Relaxed structures: SiBr3At

In SiBr3At, every Br atom was replaced by Cl or I. Each began in the structure of SiBr3At, and the atoms and the lattice relaxed within its symmetry.

SiBr3At (Pmn21), relaxed in rev-vdW-DF2 (VASP):
{"group": "Pmn2_1", "cell": {"a": 8.284, "b": 6.961, "c": 6.434}, "sites": [["At", "2a", 0, 0.1596, 0.8805], ["Br", "2a", 0, 0.79, 0.3435], ["Br", "4b", 0.2171, 0.6606, 0.8758], ["Si", "2a", 0, 0.8132, 0.9985]]}

SiBr3At (Pmn21), relaxed in r2SCAN+D3(BJ) (VASP):
{"group": "Pmn2_1", "cell": {"a": 8.392, "b": 7.005, "c": 6.466}, "sites": [["At", "2a", 0, 0.1519, 0.8827], ["Br", "2a", 0, 0.7873, 0.3381], ["Br", "4b", 0.2124, 0.6601, 0.8775], ["Si", "2a", 0, 0.8093, 0.9982]]}

SiCl3At (Pmn21), relaxed in rev-vdW-DF2 (VASP):
{"group": "Pmn2_1", "cell": {"a": 8.005, "b": 6.937, "c": 6.065}, "sites": [["At", "2a", 0, 0.1345, 0.8801], ["Cl", "2a", 0, 0.7611, 0.3355], ["Cl", "4b", 0.2065, 0.6454, 0.8797], ["Si", "2a", 0, 0.7864, 0.9991]]}

SiCl3At (Pmn21), relaxed in r2SCAN+D3(BJ) (VASP):
{"group": "Pmn2_1", "cell": {"a": 8.062, "b": 6.946, "c": 6.064}, "sites": [["At", "2a", 0, 0.1288, 0.8814], ["Cl", "2a", 0, 0.758, 0.3327], ["Cl", "4b", 0.2035, 0.6445, 0.8804], ["Si", "2a", 0, 0.7828, 0.9991]]}

SiI3At (Pmn21), relaxed in rev-vdW-DF2 (VASP):
{"group": "Pmn2_1", "cell": {"a": 8.708, "b": 7.139, "c": 6.905}, "sites": [["At", "2a", 0, 0.1724, 0.8845], ["I", "2a", 0, 0.8073, 0.354], ["I", "4b", 0.229, 0.6697, 0.8688], ["Si", "2a", 0, 0.8321, 0.9977]]}

SiI3At (Pmn21), relaxed in r2SCAN+D3(BJ) (VASP):
{"group": "Pmn2_1", "cell": {"a": 8.851, "b": 7.208, "c": 6.973}, "sites": [["At", "2a", 0, 0.1647, 0.8875], ["I", "2a", 0, 0.807, 0.3467], ["I", "4b", 0.2236, 0.671, 0.8713], ["Si", "2a", 0, 0.8296, 0.9972]]}

SiCl3At (Pmn21), held on the lattice of SiBr3At, relaxed in HSE06+D3 (VASP):
{"group": "Pmn2_1", "cell": {"a": 8.668, "b": 7.199, "c": 6.718}, "sites": [["At", "2a", 0, 0.1145, 0.894], ["Cl", "2a", 0, 0.7578, 0.2994], ["Cl", "4b", 0.1895, 0.649, 0.891], ["Si", "2a", 0, 0.7809, 0.9986]]}

SiCl3At (Pmn21), held on the lattice of SiBr3At, relaxed in rev-vdW-DF2 (VASP):
{"group": "Pmn2_1", "cell": {"a": 8.273, "b": 6.962, "c": 6.433}, "sites": [["At", "2a", 0, 0.1345, 0.8886], ["Cl", "2a", 0, 0.7595, 0.3163], ["Cl", "4b", 0.2002, 0.6474, 0.885], ["Si", "2a", 0, 0.7863, 0.9991]]}

SiCl3At (Pmn21), held on the lattice of SiBr3At, relaxed in r2SCAN+D3(BJ) (VASP):
{"group": "Pmn2_1", "cell": {"a": 8.39, "b": 7.005, "c": 6.466}, "sites": [["At", "2a", 0, 0.125, 0.8911], ["Cl", "2a", 0, 0.7551, 0.3118], ["Cl", "4b", 0.1959, 0.6441, 0.8862], ["Si", "2a", 0, 0.7803, 0.9987]]}
